Relaxed structures: Fm-3m Cu(111) on Pm-3m TiRe(111)

3 cells of Cu(111) on 1 of TiRe(111), with [11-2] along [10-1]; the film is strained by +0.2% and +0.2% in the plane and +0.0% along its normal. The learned potential PET-MAD placed the film on the substrate, for up to three pairs of terminations. DFT then relaxed up to 6 Å on each side of the interface, with the rest of the substrate held and the rest of the film rigid, and the same atoms of each slab alone.

The interface (18 Cu, 7 Re and 7 Ti atoms), relaxed in r2SCAN+rVV10:
32
Lattice="4.3797 0 0 -2.1898 3.7929 0 0 0 38.4" pbc="T T F"
Ti 0.003 2.523 7.435
Re 2.19 1.26 8.318
Ti 0.002 0.001 9.119
Re 0 2.53 9.976
Ti 2.19 1.265 10.913
Re 0 0 11.799
Ti 0 2.529 12.676
Re 2.19 1.264 13.57
Ti -2.184 3.789 14.465
Re 0.003 2.527 15.367
Ti 2.194 1.262 16.194
Re -2.174 3.784 17.288
Ti 0.012 2.522 18.048
Re 2.208 1.253 18.67
Cu 0.005 0.01 19.988
Cu 0.004 2.546 20.717
Cu 2.188 1.288 21.037
Cu -0.685 1.292 22.863
Cu 1.442 2.605 22.861
Cu -0.758 3.79 22.864
Cu 2.912 0.03 24.904
Cu 0.727 1.29 24.902
Cu -1.468 2.553 24.903
Cu -0.01 0.022 26.948
Cu 2.179 1.286 26.948
Cu -0.01 2.55 26.948
Cu 1.446 0.015 28.978
Cu 3.636 1.279 28.978
Cu 1.446 2.544 28.978
Cu 2.907 0.015 31.003
Cu 0.717 1.28 31.003
Cu 2.907 2.544 31.003

The slab of Pm-3m TiRe(111) alone (7 Re and 7 Ti atoms), relaxed in r2SCAN+rVV10:
14
Lattice="4.3797 0 0 -2.1898 3.7929 0 0 0 25.6" pbc="T T F"
Ti 0.003 2.523 7.2
Re 2.19 1.26 8.084
Ti 0.002 0.001 8.885
Re 0 2.53 9.741
Ti 2.19 1.265 10.679
Re 0 0 11.565
Ti 0 2.529 12.442
Re 2.19 1.264 13.336
Ti -2.183 3.789 14.229
Re 0.001 2.528 15.139
Ti 2.191 1.264 15.973
Re 0 0 17.126
Ti 0.001 2.528 17.738
Re 2.191 1.264 18.368

The strained slab of Fm-3m Cu(111) alone (18 Cu atoms), relaxed in r2SCAN+rVV10:
18
Lattice="4.3797 0 0 -2.1898 3.7929 0 0 0 24" pbc="T T F"
Cu -0.011 0.031 6.932
Cu 2.179 1.295 6.932
Cu -0.011 2.56 6.932
Cu 1.449 0.031 8.956
Cu -0.741 1.295 8.956
Cu 1.449 2.559 8.956
Cu 2.909 0.03 10.983
Cu 0.719 1.295 10.983
Cu -1.471 2.559 10.983
Cu -0.007 0.031 13.014
Cu 2.182 1.296 13.014
Cu -0.007 2.56 13.014
Cu 1.449 0.025 15.044
Cu -0.741 1.289 15.044
Cu 1.449 2.553 15.044
Cu 2.909 0.025 17.068
Cu 0.72 1.29 17.068
Cu -1.47 2.554 17.068

The interface (18 Cu, 7 Re and 7 Ti atoms), relaxed in r2SCAN+rVV10:
32
Lattice="4.3797 0 0 -2.1898 3.7929 0 0 0 38.4" pbc="T T F"
Re 2.193 1.264 7.516
Ti -2.188 3.792 8.164
Re -0.002 2.528 8.827
Ti 2.192 1.265 9.933
Re 0.002 0.001 10.776
Ti 0.001 2.529 11.682
Re 2.19 1.264 12.574
Ti 0 0 13.468
Re 0.008 2.528 14.359
Ti 2.204 1.262 15.252
Re -2.177 3.792 16.145
Ti 0.018 2.527 17.049
Re 2.216 1.26 17.988
Ti -2.157 3.788 18.67
Cu 0.124 2.589 19.752
Cu 2.454 1.408 20.571
Cu 0.366 0.211 21.002
Cu -0.435 1.586 22.749
Cu 1.84 0.268 22.829
Cu 1.75 2.75 22.798
Cu 3.268 0.276 24.84
Cu 1.055 1.54 24.837
Cu -1.124 2.801 24.837
Cu 0.339 0.278 26.887
Cu 2.529 1.542 26.887
Cu 0.339 2.806 26.887
Cu 1.796 0.271 28.917
Cu -0.394 1.535 28.917
Cu 1.796 2.8 28.917
Cu 3.256 0.272 30.942
Cu 1.066 1.536 30.942
Cu -1.124 2.8 30.942

The slab of Pm-3m TiRe(111) alone (7 Re and 7 Ti atoms), relaxed in r2SCAN+rVV10:
14
Lattice="4.3797 0 0 -2.1898 3.7929 0 0 0 25.6" pbc="T T F"
Re 2.193 1.264 7.207
Ti -2.188 3.792 7.855
Re -0.002 2.528 8.518
Ti 2.192 1.265 9.623
Re 0.002 0.001 10.467
Ti 0.001 2.529 11.372
Re 2.19 1.264 12.264
Ti 0 0 13.158
Re 0.007 2.525 14.058
Ti 2.2 1.259 14.942
Re -2.179 3.787 15.853
Ti 0.021 2.517 16.743
Re 2.209 1.253 17.545
Ti -2.157 3.774 18.36
